Relaxed point defects in Ga3AlN4 (Pm)

Each is one defect in a periodic cell, named by the atoms that it adds and removes. Nearby atoms may have rearranged, and its site needn't be the most stable one. Unless it was free, the lattice is the bulk crystal's, which may come from another functional.

Tc in place of one Ga atom (Al8Ga23N32Tc, charge +4), loosely relaxed in r2SCAN:
64
Lattice="-5.1353 6.3268 -5.4771 -5.1353 -6.3268 -5.4771 -5.1427 6.3268 5.4768" pbc="T T T"
N -8.319 -1.58 -8.276
N -8.478 1.585 -8.275
Tc -10.302 1.581 -8.245
N -10.857 3.081 -7.365
Ga -7.67 -0.106 -7.25
Ga -7.67 3.273 -7.251
Ga -5.137 0.026 -5.476
Ga -5.137 3.139 -5.475
Ga -10.241 0.003 -5.374
N -8.31 0.003 -5.446
Ga -10.241 3.162 -5.375
N -8.31 3.164 -5.446
N -13.451 6.325 -5.449
N -8.301 6.33 -5.448
Al -7.714 -1.593 -4.573
N -5.824 -1.579 -4.582
N -10.964 1.583 -4.584
Al -7.698 1.583 -4.569
N -5.817 1.583 -4.57
Al -12.84 4.744 -4.589
N -10.955 4.741 -4.594
N -5.824 4.745 -4.581
Al -7.714 4.761 -4.575
N -5.781 -4.742 -4.492
N -8.32 -1.576 -2.792
N -3.184 -1.58 -2.799
Ga -5.103 -1.482 -2.813
Ga -10.263 1.582 -2.75
N -8.323 1.583 -2.796
Ga -5.133 1.583 -2.758
N -3.19 1.583 -2.797
Ga -5.103 4.648 -2.813
Ga -10.278 4.742 -2.771
N -8.319 4.742 -2.793
Ga -10.299 7.911 -2.773
N -8.321 7.91 -2.79
Ga -7.708 0.01 -1.851
Ga -7.707 3.157 -1.851
N -5.719 6.41 -1.887
N -5.763 -0.004 -1.825
Ga -2.574 0.025 -1.833
Ga -2.575 3.141 -1.834
N -10.906 3.159 -1.838
N -5.762 3.171 -1.824
N -10.902 6.334 -1.845
Ga -7.844 6.316 -1.824
N -10.903 9.488 -1.844
Ga -7.842 9.503 -1.824
Ga -10.236 3.268 -0.068
Ga -10.236 12.553 -0.067
Ga -5.134 0.001 -0.001
N -8.315 3.169 0.028
Ga -5.133 3.165 0
N -3.165 3.164 0.03
N -8.309 6.328 0.033
N -8.309 9.492 0.033
Al -7.697 1.583 0.795
N -5.835 1.583 0.903
Al -2.674 1.584 0.888
Al -7.704 4.75 0.889
N -5.819 4.751 0.883
Al -7.721 7.91 0.903
Ga -5.143 4.751 2.706
N -5.77 6.334 3.64

Tc in place of one Ga atom (Al8Ga23N32Tc, charge +2, atomic moments summing to 1.8 μB), loosely relaxed in r2SCAN:
64
Lattice="-5.1353 6.3268 -5.4771 -5.1353 -6.3268 -5.4771 -5.1427 6.3268 5.4768" pbc="T T T"
N -8.317 -1.583 -8.274
N -8.382 1.584 -8.271
Tc -10.333 1.584 -8.237
Ga -7.695 -0.043 -7.287
N -10.886 3.165 -7.314
Ga -7.694 3.209 -7.288
Ga -5.141 0.015 -5.478
Ga -5.14 3.152 -5.479
Ga -10.25 -0.001 -5.416
N -8.305 0.001 -5.443
Ga -10.249 3.167 -5.414
N -8.304 3.165 -5.444
N -13.448 6.325 -5.449
N -8.309 6.327 -5.449
N -5.813 -4.744 -4.582
Al -7.712 -1.586 -4.578
N -5.821 -1.578 -4.583
N -10.96 1.582 -4.583
Al -7.703 1.583 -4.573
N -5.818 1.584 -4.576
Al -12.846 4.745 -4.583
N -10.958 4.745 -4.587
N -5.82 4.745 -4.582
Al -7.711 4.753 -4.578
N -8.327 -1.576 -2.795
N -3.182 -1.578 -2.797
Ga -5.116 -1.522 -2.791
Ga -10.271 1.584 -2.758
N -8.325 1.583 -2.796
Ga -5.133 1.583 -2.764
N -3.187 1.583 -2.798
Ga -10.282 4.746 -2.766
N -8.326 4.743 -2.795
Ga -5.116 4.687 -2.79
Ga -10.268 7.909 -2.768
N -8.293 7.91 -2.794
Ga -7.711 0.007 -1.844
N -5.762 0.002 -1.829
Ga -2.575 0.012 -1.838
N -10.904 3.162 -1.839
Ga -7.712 3.159 -1.844
N -5.763 3.164 -1.83
Ga -2.575 3.154 -1.837
N -10.899 6.338 -1.845
Ga -7.779 6.31 -1.824
N -5.752 6.329 -1.839
N -10.898 9.482 -1.845
Ga -7.776 9.51 -1.824
Ga -5.14 0.002 -0.001
Ga -10.255 3.22 -0.041
N -8.313 3.167 0.027
Ga -5.141 3.165 -0.001
N -3.175 3.167 0.028
N -8.315 6.327 0.033
N -8.314 9.493 0.033
Ga -10.254 12.599 -0.043
Al -7.711 1.583 0.852
N -5.828 1.584 0.907
Al -2.63 1.584 0.877
Al -7.712 4.748 0.893
N -5.824 4.749 0.89
Al -7.718 7.91 0.899
Ga -5.147 4.747 2.711
N -5.768 6.331 3.637

Tc in place of one Ga atom (Al8Ga23N32Tc), loosely relaxed in r2SCAN:
64
Lattice="-5.1353 6.3268 -5.4771 -5.1353 -6.3268 -5.4771 -5.1427 6.3268 5.4768" pbc="T T T"
N -8.302 -1.595 -8.273
Tc -10.489 1.573 -8.256
N -8.359 1.571 -8.276
Ga -7.717 0.006 -7.322
Ga -7.716 3.137 -7.323
Ga -12.856 3.192 -7.288
N -10.913 3.245 -7.264
Ga -10.245 -0.024 -5.451
Ga -5.142 -0.007 -5.478
Ga -5.142 3.15 -5.478
N -13.431 6.312 -5.458
Ga -10.283 6.319 -5.483
N -8.319 6.31 -5.454
N -8.289 -0.012 -5.441
Ga -10.245 3.169 -5.45
N -8.29 3.156 -5.442
N -5.845 -4.755 -4.724
Al -7.702 -1.598 -4.583
N -5.81 -1.599 -4.583
N -10.951 1.572 -4.593
Al -7.702 1.572 -4.581
N -5.816 1.572 -4.577
Al -12.844 4.735 -4.58
N -10.959 4.743 -4.58
Al -7.703 4.742 -4.582
N -5.811 4.743 -4.583
N -8.328 -1.582 -2.804
Ga -5.108 -1.559 -2.769
N -3.166 -1.589 -2.796
Ga -10.272 1.571 -2.771
N -8.322 1.571 -2.8
Ga -5.12 1.572 -2.769
N -3.171 1.571 -2.795
Ga -10.278 4.746 -2.77
N -8.329 4.726 -2.803
Ga -5.108 4.703 -2.77
Ga -10.236 7.899 -2.765
N -8.24 7.899 -2.794
N -10.892 3.161 -1.861
Ga -7.702 -0.006 -1.847
N -5.754 0.004 -1.841
Ga -2.562 -0.012 -1.837
Ga -7.702 3.148 -1.848
N -5.754 3.139 -1.841
Ga -2.562 3.154 -1.837
N -5.776 6.227 -1.789
N -10.884 6.333 -1.843
Ga -7.719 6.279 -1.812
N -10.883 9.465 -1.842
Ga -10.25 -0.029 -0.043
Ga -10.249 3.172 -0.043
N -8.295 3.159 0.019
Ga -5.146 3.152 -0.006
N -3.183 3.161 0.023
N -8.323 6.316 0.046
N -8.322 9.481 0.047
Al -7.73 1.572 0.903
N -5.818 1.572 0.911
Al -2.586 1.572 0.857
Al -7.707 4.735 0.896
N -5.822 4.729 0.896
Al -7.709 7.899 0.895
Ga -5.142 4.724 2.706
N -5.758 6.308 3.616

Tc in place of one Ga atom (Al8Ga23N32Tc, charge -2), loosely relaxed in r2SCAN:
64
Lattice="-5.1353 6.3268 -5.4771 -5.1353 -6.3268 -5.4771 -5.1427 6.3268 5.4768" pbc="T T T"
Tc -10.443 1.585 -8.85
N -8.284 -1.593 -8.26
N -8.276 1.583 -8.21
Ga -7.662 -3.158 -7.266
Ga -7.726 0.02 -7.302
Ga -12.787 3.134 -7.31
N -10.857 3.138 -7.276
Ga -7.727 3.146 -7.302
Ga -10.248 0.029 -5.48
Ga -10.248 3.137 -5.48
N -13.336 6.26 -5.495
Ga -10.339 6.307 -5.486
N -8.288 0.003 -5.414
N -8.288 3.162 -5.414
Ga -15.308 6.273 -5.401
N -8.382 6.29 -5.442
N -6.16 -4.743 -4.961
Al -7.701 -1.583 -4.572
N -5.816 -1.518 -4.575
Al -7.686 1.583 -4.57
N -5.794 1.583 -4.569
Al -12.808 4.717 -4.565
N -10.933 4.719 -4.551
Al -7.701 4.749 -4.571
N -5.816 4.684 -4.575
N -10.927 1.583 -4.519
Ga -5.104 -1.655 -2.761
N -8.294 -1.605 -2.79
N -3.149 -1.568 -2.783
N -8.291 1.583 -2.782
Ga -5.092 1.583 -2.756
N -3.135 1.583 -2.76
N -8.294 4.771 -2.789
Ga -5.104 4.823 -2.762
Ga -10.349 7.91 -2.752
N -8.401 7.91 -2.764
Ga -10.249 1.583 -2.696
Ga -10.245 4.754 -2.742
Ga -7.654 -0.02 -1.862
N -5.717 -0.009 -1.866
Ga -7.654 3.186 -1.862
N -5.717 3.176 -1.867
Ga -2.527 -0.003 -1.789
N -10.843 3.191 -1.789
N -10.897 6.318 -1.817
Ga -7.65 6.36 -1.833
N -5.718 6.359 -1.8
N -10.898 9.502 -1.817
N -8.2 3.232 -0.017
Ga -5.204 3.186 -0.009
N -3.246 3.202 0.035
Ga -10.254 6.345 0.002
N -8.289 6.349 0.049
Ga -10.255 9.475 0.002
N -8.289 9.47 0.049
Ga -10.173 3.22 0.075
Al -7.861 1.582 0.93
N -5.865 1.583 0.891
Al -2.798 1.583 0.894
Al -7.672 4.776 0.912
N -5.797 4.774 0.926
Al -7.676 7.91 0.927
Ga -5.11 4.74 2.736
N -5.707 6.302 3.689

Tc in place of one Ga atom (Al8Ga23N32Tc, charge -1, atomic moments summing to 2.5 μB), loosely relaxed in r2SCAN:
64
Lattice="-5.1353 6.3268 -5.4771 -5.1353 -6.3268 -5.4771 -5.1427 6.3268 5.4768" pbc="T T T"
N -8.346 -1.697 -8.428
N -8.347 1.69 -8.413
Ga -10.249 1.606 -8.286
Ga -7.698 -3.122 -7.328
Ga -7.699 3.124 -7.331
N -10.892 3.158 -7.323
Tc -7.858 -0.024 -7.118
Ga -10.267 3.155 -5.494
N -8.311 3.175 -5.453
N -8.308 6.327 -5.469
N -8.373 0.009 -5.135
N -5.834 -4.749 -4.618
Al -7.695 -1.611 -4.569
N -5.801 -1.592 -4.573
N -10.976 1.597 -4.577
Al -7.692 1.619 -4.561
N -5.799 1.592 -4.574
Al -12.834 4.731 -4.65
N -10.944 4.743 -4.609
N -5.833 4.747 -4.619
Al -7.718 4.755 -4.604
N -8.313 -1.618 -2.777
Ga -5.117 -1.585 -2.761
N -3.174 -1.571 -2.792
Ga -10.262 1.593 -2.77
N -8.313 1.62 -2.772
Ga -5.116 1.585 -2.761
N -3.173 1.574 -2.793
Ga -5.114 4.72 -2.81
Ga -10.293 4.756 -2.77
N -8.312 4.772 -2.813
Ga -10.296 7.893 -2.769
N -8.313 7.88 -2.813
Ga -7.708 0 -1.875
N -5.755 0 -1.853
N -10.892 9.487 -1.851
Ga -7.704 9.458 -1.853
Ga -2.553 0.001 -1.85
N -10.891 3.164 -1.849
Ga -7.704 3.195 -1.848
N -5.755 3.168 -1.846
N -10.901 6.323 -1.839
Ga -7.67 6.326 -1.842
N -5.677 6.326 -1.839
Ga -10.264 0 -0.024
N -8.302 0.001 -0.011
Ga -5.133 0 -0.023
Ga -10.27 3.165 -0.021
N -8.311 3.186 -0.007
Ga -5.133 3.17 -0.015
N -3.178 3.151 0.026
Ga -10.289 6.325 -0.013
N -8.3 6.327 0.016
Ga -5.156 6.327 0.048
Ga -10.269 9.487 -0.023
N -8.31 9.466 -0.012
Al -7.702 1.594 0.839
N -5.811 1.582 0.869
Al -2.583 1.572 0.873
Al -7.725 4.739 0.898
N -5.84 4.73 0.9
Al -7.726 7.915 0.897
Ga -5.127 4.733 2.707
N -5.744 6.326 3.619

Tc in place of one Ga atom (Al8Ga23N32Tc, charge +1, atomic moments summing to 0.9 μB), loosely relaxed in r2SCAN:
64
Lattice="-5.1353 6.3268 -5.4771 -5.1353 -6.3268 -5.4771 -5.1427 6.3268 5.4768" pbc="T T T"
N -8.31 -1.573 -8.273
Tc -10.39 1.627 -8.276
N -8.364 1.593 -8.276
Ga -7.704 -3.16 -7.319
Ga -7.706 0.005 -7.315
N -10.89 3.2 -7.27
Ga -7.702 3.18 -7.312
Ga -10.251 -0.001 -5.453
Ga -5.14 0.004 -5.473
Ga -5.138 3.153 -5.475
N -13.435 6.328 -5.452
N -8.309 6.322 -5.454
N -8.297 0.002 -5.449
Ga -10.246 3.172 -5.425
N -8.294 3.168 -5.446
N -5.817 -4.765 -4.652
Al -7.707 -1.583 -4.584
N -5.816 -1.592 -4.577
N -10.953 1.58 -4.583
Al -7.702 1.585 -4.58
N -5.816 1.578 -4.575
Al -12.844 4.748 -4.581
N -5.811 4.743 -4.579
N -10.956 4.75 -4.577
Al -7.703 4.752 -4.581
N -8.32 -1.576 -2.8
N -3.178 -1.577 -2.798
Ga -5.117 -1.54 -2.771
Ga -10.269 1.577 -2.763
N -8.32 1.583 -2.799
Ga -5.124 1.588 -2.765
N -3.176 1.586 -2.797
N -8.326 4.743 -2.8
Ga -5.115 4.722 -2.772
Ga -10.278 4.753 -2.764
Ga -10.258 7.912 -2.767
N -8.273 7.913 -2.799
Ga -7.704 0.008 -1.844
N -5.755 0.01 -1.834
Ga -2.567 0.007 -1.841
N -10.897 3.164 -1.85
Ga -7.706 3.163 -1.847
N -5.756 3.166 -1.837
N -10.887 6.34 -1.837
Ga -7.743 6.306 -1.821
N -5.774 6.318 -1.83
N -10.89 9.484 -1.841
Ga -7.742 9.515 -1.819
Ga -5.139 0.003 -0.001
Ga -10.258 3.193 -0.041
N -8.307 3.169 0.022
Ga -5.138 3.164 -0.005
N -3.172 3.169 0.024
N -8.318 6.327 0.036
N -8.315 9.494 0.038
Al -7.715 1.589 0.883
N -5.821 1.585 0.905
Al -2.605 1.582 0.866
Al -7.709 4.749 0.893
N -5.82 4.748 0.886
Al -7.712 7.909 0.895
Ga -5.139 4.739 2.703
N -5.76 6.318 3.626
Ga -5.113 6.279 5.433

Tc in place of one Ga atom (Al8Ga23N32Tc, charge +3, atomic moments summing to 0.9 μB), loosely relaxed in r2SCAN:
64
Lattice="-5.1353 6.3268 -5.4771 -5.1353 -6.3268 -5.4771 -5.1427 6.3268 5.4768" pbc="T T T"
N -8.31 -1.58 -8.277
N -8.426 1.585 -8.272
Tc -10.313 1.584 -8.228
N -10.852 3.142 -7.365
Ga -7.681 -0.069 -7.268
Ga -7.681 3.238 -7.269
N -13.446 6.328 -5.451
Ga -10.247 0.003 -5.4
N -8.309 0.004 -5.447
Ga -10.247 3.168 -5.401
N -8.309 3.167 -5.448
N -8.304 6.33 -5.449
Al -7.71 -1.589 -4.579
N -5.818 -1.576 -4.592
N -10.959 1.585 -4.59
Al -7.698 1.585 -4.573
N -5.815 1.585 -4.579
Al -12.84 4.748 -4.587
N -10.953 4.744 -4.595
N -5.819 4.747 -4.592
Al -7.71 4.759 -4.579
N -5.817 -4.741 -4.522
N -8.317 -1.574 -2.794
N -3.174 -1.577 -2.8
Ga -5.102 -1.496 -2.811
Ga -10.263 1.585 -2.759
N -8.321 1.586 -2.799
Ga -5.129 1.585 -2.765
N -3.184 1.585 -2.799
Ga -10.276 4.745 -2.77
N -8.317 4.745 -2.795
Ga -5.103 4.665 -2.812
Ga -10.28 7.912 -2.775
N -8.303 7.912 -2.788
N -10.899 6.339 -1.85
N -5.717 6.354 -1.888
N -10.899 9.485 -1.85
Ga -7.704 0.013 -1.848
N -5.757 0.002 -1.832
Ga -2.57 0.021 -1.835
Ga -2.571 3.15 -1.835
N -10.9 3.16 -1.839
Ga -7.704 3.159 -1.848
N -5.757 3.168 -1.832
Ga -7.808 6.315 -1.823
Ga -7.806 9.509 -1.823
Ga -10.242 3.237 -0.053
Ga -10.242 12.587 -0.053
Ga -5.135 0.005 -0.006
N -8.311 3.169 0.026
Ga -5.135 3.165 -0.005
N -3.168 3.167 0.029
Ga -10.277 6.348 -0.007
N -8.306 6.329 0.032
Ga -10.277 9.475 -0.007
N -8.307 9.495 0.032
Al -7.706 1.585 0.829
N -5.83 1.585 0.902
Al -2.649 1.585 0.885
Al -7.704 4.749 0.889
N -5.817 4.753 0.883
Al -7.716 7.912 0.901
Ga -5.141 4.753 2.707
N -5.764 6.337 3.639

Tc in place of one Ga atom (Al8Ga23N32Tc, charge -4, atomic moments summing to 1.9 μB), loosely relaxed in r2SCAN:
64
Lattice="-5.1353 6.3268 -5.4771 -5.1353 -6.3268 -5.4771 -5.1427 6.3268 5.4768" pbc="T T T"
N -8.419 -1.658 -8.433
N -8.395 1.658 -8.401
Ga -10.267 1.554 -8.254
Ga -7.662 2.977 -7.26
N -10.89 3.129 -7.289
Ga -12.823 3.168 -7.344
Ga -7.641 -2.882 -7.217
Tc -7.518 -0.02 -6.892
Ga -5.458 0.002 -5.513
Ga -10.287 3.129 -5.47
Ga -10.28 6.326 -5.471
N -8.349 3.201 -5.42
N -8.315 6.325 -5.44
N -8.652 -0.005 -5.141
Al -7.66 -1.54 -4.731
Al -7.653 1.531 -4.745
N -5.832 -4.768 -4.621
N -11.054 1.613 -4.558
Al -12.866 4.745 -4.616
N -10.976 4.732 -4.617
Al -7.709 4.746 -4.6
N -5.837 4.766 -4.629
N -5.744 -1.675 -4.46
N -5.742 1.676 -4.457
N -8.277 -1.599 -2.834
Ga -10.236 1.574 -2.806
N -8.28 1.599 -2.842
Ga -10.235 4.708 -2.816
N -8.281 4.724 -2.826
Ga -5.146 4.769 -2.783
Ga -10.245 7.942 -2.813
N -8.288 7.925 -2.822
Ga -5.064 -1.62 -2.697
N -3.132 -1.607 -2.715
Ga -5.052 1.628 -2.694
N -3.127 1.626 -2.712
N -10.617 6.323 -1.996
Ga -7.686 0.003 -1.916
N -10.838 3.145 -1.851
Ga -7.691 3.152 -1.865
N -5.857 6.327 -1.863
N -10.849 9.509 -1.853
N -5.729 0.002 -1.832
Ga -2.541 0.014 -1.838
N -5.759 3.198 -1.808
Ga -7.828 6.326 -1.801
Ga -10.254 -0.001 -0.031
N -8.294 0.002 -0.036
Ga -10.255 3.16 -0.002
N -8.307 3.162 -0.012
Ga -5.156 3.192 0.01
Ga -5.327 6.323 0.001
Ga -10.258 9.492 -0.005
N -8.308 9.489 -0.021
N -3.223 3.116 0.079
N -8.346 6.328 0.076
Al -7.73 1.578 0.874
N -5.843 1.589 0.862
Al -2.573 1.574 0.883
Al -7.798 4.738 0.935
N -5.922 4.711 0.924
Al -7.797 7.922 0.942
Ga -5.098 4.753 2.673
N -5.724 6.327 3.616

Tc in place of one Ga atom (Al8Ga23N32Tc, charge -3, atomic moments summing to 0.9 μB), loosely relaxed in r2SCAN:
64
Lattice="-5.1353 6.3268 -5.4771 -5.1353 -6.3268 -5.4771 -5.1427 6.3268 5.4768" pbc="T T T"
N -8.61 -1.815 -8.637
N -8.354 1.674 -8.299
Ga -10.237 1.572 -8.215
Tc -7.788 -0.535 -7.452
Ga -12.831 3.153 -7.368
Ga -7.7 3.141 -7.312
N -10.887 3.172 -7.312
Ga -7.634 -2.999 -7.177
Ga -10.211 0.012 -5.487
Ga -10.258 3.152 -5.481
Ga -5.135 6.322 -5.473
Ga -5.1 -3.179 -5.436
Ga -5.129 0.027 -5.419
N -8.304 3.172 -5.438
N -8.319 6.325 -5.437
N -8.303 0.072 -5.322
Al -7.691 -1.572 -4.723
Al -12.831 4.77 -4.682
N -5.826 -4.766 -4.556
N -10.955 1.594 -4.566
Al -7.674 1.606 -4.577
N -10.939 4.739 -4.633
Al -7.778 4.749 -4.557
N -5.908 4.763 -4.608
N -5.789 -1.589 -4.548
N -5.778 1.637 -4.526
N -8.285 -1.584 -2.837
N -3.162 -1.547 -2.753
Ga -10.231 1.559 -2.765
N -8.287 1.605 -2.8
N -8.4 4.758 -2.775
N -8.339 7.882 -2.77
Ga -5.112 -1.574 -2.743
N -3.134 1.647 -2.725
Ga -5.083 1.656 -2.719
Ga -10.519 4.777 -2.683
Ga -5.272 4.774 -2.749
Ga -10.306 7.907 -2.724
Ga -7.685 0.011 -1.898
N -5.73 0.031 -1.843
Ga -2.55 0.042 -1.82
N -10.785 3.06 -1.781
Ga -7.772 3.188 -1.812
N -5.819 3.179 -1.786
Ga -7.793 6.321 -1.778
N -5.845 6.365 -1.797
N -10.885 9.522 -1.824
N -10.82 6.411 -1.723
N -8.284 9.478 -0.053
N -8.312 0.029 -0.048
Ga -5.139 0.015 0.005
Ga -5.146 3.162 0.03
Ga -10.251 9.528 0.015
N -8.285 3.181 0.07
N -8.299 6.346 0.119
N -3.225 3.067 0.173
Al -7.721 1.559 0.943
N -5.84 1.571 0.917
Al -7.7 4.758 0.942
N -5.815 4.761 0.911
Al -7.705 7.957 0.943
Al -2.581 1.539 0.951
Ga -5.097 4.746 2.71
N -5.742 6.314 3.64

Tc in place of one Ga atom (Al8Ga23N32Tc, charge +4), loosely relaxed in HSE06:
64
Lattice="-5.1353 6.3268 -5.4771 -5.1353 -6.3268 -5.4771 -5.1427 6.3268 5.4768" pbc="T T T"
N -8.319 -1.581 -8.272
N -8.498 1.584 -8.28
Tc -10.294 1.581 -8.246
N -10.844 3.056 -7.379
Ga -7.669 -0.115 -7.245
Ga -7.669 3.282 -7.246
Ga -5.14 0.027 -5.476
Ga -5.14 3.139 -5.476
N -13.452 6.324 -5.454
N -8.302 6.331 -5.45
Ga -10.239 0.006 -5.37
N -8.311 0.001 -5.448
Ga -10.239 3.16 -5.371
N -8.311 3.165 -5.448
Al -7.713 -1.596 -4.57
N -5.819 -1.579 -4.581
N -10.959 1.583 -4.582
Al -7.695 1.583 -4.568
N -5.812 1.583 -4.57
Al -12.838 4.744 -4.588
N -10.95 4.739 -4.595
N -5.819 4.746 -4.58
Al -7.713 4.764 -4.571
N -5.774 -4.743 -4.463
N -8.321 -1.579 -2.788
N -3.184 -1.579 -2.796
Ga -5.1 -1.48 -2.816
N -8.323 1.583 -2.793
Ga -5.134 1.583 -2.756
N -3.19 1.583 -2.795
Ga -5.1 4.645 -2.816
Ga -10.281 4.741 -2.772
N -8.321 4.745 -2.789
Ga -10.311 7.91 -2.774
N -8.334 7.91 -2.786
Ga -10.264 1.583 -2.745
Ga -7.705 0.007 -1.855
Ga -7.705 3.159 -1.855
N -5.709 6.436 -1.901
N -5.761 -0.008 -1.826
Ga -2.572 0.028 -1.834
Ga -2.573 3.138 -1.833
N -10.904 3.159 -1.834
N -5.761 3.173 -1.827
N -10.904 6.333 -1.845
Ga -7.852 6.321 -1.827
N -10.905 9.488 -1.844
Ga -7.851 9.499 -1.827
Ga -10.234 3.273 -0.068
Ga -10.234 12.547 -0.067
Ga -5.136 -0.002 -0.004
N -8.316 3.17 0.023
Ga -5.136 3.168 -0.004
N -3.167 3.163 0.027
N -8.31 6.327 0.028
N -8.31 9.493 0.028
Al -7.697 1.583 0.787
N -5.834 1.583 0.899
Al -2.682 1.584 0.894
Al -7.702 4.75 0.889
N -5.814 4.754 0.882
Al -7.721 7.91 0.903
Ga -5.145 4.752 2.705
N -5.769 6.334 3.644

Tc in place of one Ga atom (Al8Ga23N32Tc, charge +3, atomic moments summing to 0.9 μB), relaxed in HSE06:
64
Lattice="-5.1353 6.3268 -5.4771 -5.1353 -6.3268 -5.4771 -5.1427 6.3268 5.4768" pbc="T T T"
N -8.309 -1.579 -8.274
N -8.446 1.586 -8.272
Tc -10.307 1.585 -8.229
N -10.842 3.12 -7.38
Ga -7.681 -0.072 -7.267
Ga -7.681 3.242 -7.267
N -8.311 0.003 -5.45
N -8.311 3.168 -5.45
N -13.447 6.328 -5.455
N -8.304 6.332 -5.452
Ga -10.247 0.006 -5.398
Ga -10.247 3.164 -5.399
Al -7.709 -1.591 -4.577
N -5.814 -1.577 -4.59
N -10.956 1.585 -4.588
Al -7.697 1.585 -4.572
N -5.81 1.585 -4.579
Al -12.838 4.748 -4.587
N -10.948 4.742 -4.596
N -5.814 4.748 -4.59
Al -7.709 4.762 -4.577
N -5.81 -4.742 -4.496
N -8.316 -1.577 -2.791
N -3.174 -1.577 -2.797
Ga -5.1 -1.499 -2.812
Ga -10.264 1.585 -2.755
N -8.321 1.585 -2.796
Ga -5.131 1.585 -2.763
N -3.184 1.585 -2.796
Ga -10.278 4.744 -2.77
N -8.316 4.747 -2.791
Ga -5.101 4.669 -2.812
Ga -10.291 7.912 -2.776
N -8.315 7.912 -2.785
Ga -7.702 3.16 -1.85
N -10.901 6.337 -1.85
N -5.706 6.377 -1.903
N -10.901 9.486 -1.85
Ga -7.702 0.011 -1.85
N -5.756 -0.002 -1.834
Ga -2.568 0.022 -1.837
Ga -2.569 3.149 -1.836
N -10.898 3.16 -1.836
N -5.756 3.172 -1.834
Ga -7.813 6.319 -1.827
Ga -7.813 9.504 -1.827
Ga -10.241 3.239 -0.052
Ga -10.241 12.585 -0.052
Ga -5.136 0.004 -0.007
N -8.312 3.169 0.022
Ga -5.136 3.166 -0.007
N -3.169 3.165 0.025
Ga -10.281 6.348 -0.007
N -8.308 6.329 0.026
Ga -10.281 9.475 -0.007
N -8.308 9.495 0.026
Al -7.708 1.585 0.829
N -5.829 1.585 0.899
Al -2.651 1.585 0.89
Al -7.703 4.749 0.89
N -5.812 4.755 0.881
Al -7.718 7.912 0.901
Ga -5.142 4.753 2.707
N -5.763 6.337 3.641

Tc in place of one Ga atom (Al8Ga23N32Tc, charge +2, atomic moments summing to 1.8 μB), relaxed in HSE06:
64
Lattice="-5.1353 6.3268 -5.4771 -5.1353 -6.3268 -5.4771 -5.1427 6.3268 5.4768" pbc="T T T"
N -8.317 -1.581 -8.27
N -8.403 1.584 -8.268
Tc -10.331 1.583 -8.238
Ga -7.696 -0.04 -7.289
N -10.88 3.145 -7.328
Ga -7.696 3.207 -7.289
Ga -5.143 0.014 -5.48
Ga -5.142 3.152 -5.48
N -13.449 6.326 -5.452
N -8.31 6.328 -5.452
Ga -10.253 0.001 -5.42
N -8.308 0.001 -5.449
Ga -10.253 3.166 -5.419
N -8.308 3.165 -5.449
N -5.803 -4.743 -4.559
Al -7.712 -1.587 -4.577
N -5.816 -1.579 -4.582
N -10.957 1.583 -4.583
Al -7.703 1.583 -4.573
N -5.814 1.583 -4.576
Al -12.846 4.745 -4.582
N -10.954 4.742 -4.587
N -5.816 4.746 -4.582
Al -7.712 4.753 -4.577
N -8.325 -1.577 -2.791
N -3.182 -1.579 -2.793
Ga -5.115 -1.524 -2.79
Ga -10.272 1.583 -2.757
N -8.325 1.583 -2.792
Ga -5.135 1.583 -2.761
N -3.187 1.583 -2.793
Ga -10.281 4.746 -2.766
N -8.325 4.744 -2.791
Ga -5.115 4.69 -2.79
Ga -10.278 7.91 -2.768
N -8.301 7.91 -2.789
N -5.745 6.349 -1.852
Ga -7.709 0.007 -1.845
N -5.76 -0.002 -1.83
Ga -2.573 0.012 -1.838
N -10.901 3.162 -1.837
Ga -7.709 3.16 -1.845
N -5.76 3.168 -1.831
Ga -2.573 3.154 -1.837
N -10.901 6.336 -1.845
Ga -7.778 6.313 -1.826
N -10.901 9.483 -1.845
Ga -7.777 9.507 -1.826
Ga -5.142 0.001 -0.001
Ga -10.255 3.219 -0.04
N -8.314 3.167 0.025
Ga -5.142 3.165 -0.002
N -3.175 3.165 0.026
N -8.316 6.327 0.028
N -8.315 9.493 0.028
Ga -10.255 12.601 -0.04
Al -7.714 1.583 0.856
N -5.828 1.583 0.906
Al -2.63 1.583 0.883
Al -7.711 4.748 0.895
N -5.818 4.751 0.89
Al -7.72 7.91 0.9
Ga -5.146 4.747 2.711
N -5.766 6.331 3.64

Tc in place of one Ga atom (Al8Ga23N32Tc, charge +1, atomic moments summing to 0.9 μB), loosely relaxed in HSE06:
64
Lattice="-5.1353 6.3268 -5.4771 -5.1353 -6.3268 -5.4771 -5.1427 6.3268 5.4768" pbc="T T T"
N -8.31 -1.577 -8.271
Tc -10.388 1.639 -8.265
N -8.372 1.586 -8.268
Ga -7.711 0 -7.311
N -10.885 3.196 -7.278
Ga -7.701 3.176 -7.314
Ga -10.256 -0.004 -5.463
N -8.303 0.001 -5.45
Ga -5.14 0.006 -5.482
N -13.434 6.327 -5.454
N -8.309 6.324 -5.455
Ga -10.243 3.172 -5.425
N -8.292 3.164 -5.45
N -5.814 -4.766 -4.626
Al -7.71 -1.584 -4.583
N -5.813 -1.59 -4.58
N -10.948 1.579 -4.588
Al -7.701 1.581 -4.578
N -5.81 1.581 -4.579
Al -12.842 4.747 -4.579
N -10.95 4.749 -4.578
Al -7.703 4.749 -4.581
N -5.807 4.745 -4.582
N -8.321 -1.573 -2.796
N -3.177 -1.579 -2.794
Ga -5.115 -1.536 -2.777
Ga -10.27 1.581 -2.765
N -8.322 1.584 -2.796
Ga -5.129 1.587 -2.764
N -3.18 1.584 -2.792
N -8.323 4.742 -2.797
Ga -5.115 4.723 -2.772
Ga -10.275 4.751 -2.762
Ga -10.255 7.908 -2.763
N -8.266 7.913 -2.793
Ga -7.705 0.01 -1.844
N -5.756 0.007 -1.835
Ga -2.568 0.005 -1.84
N -10.898 3.164 -1.844
Ga -7.707 3.162 -1.846
N -5.757 3.167 -1.839
Ga -2.57 3.165 -1.841
N -10.894 6.337 -1.843
Ga -7.739 6.303 -1.821
N -5.769 6.326 -1.846
N -10.89 9.482 -1.847
Ga -7.745 9.519 -1.821
Ga -5.14 0.002 -0.003
Ga -10.258 3.193 -0.038
N -8.309 3.166 0.021
Ga -5.143 3.166 -0.008
N -3.177 3.168 0.021
N -8.318 6.329 0.034
Ga -10.279 9.483 -0.005
N -8.311 9.492 0.033
Al -7.716 1.588 0.888
N -5.816 1.584 0.908
Al -2.609 1.584 0.868
Al -7.712 4.748 0.893
N -5.818 4.748 0.888
Al -7.712 7.909 0.899
Ga -5.14 4.745 2.705
N -5.761 6.325 3.629
Ga -5.113 6.284 5.434
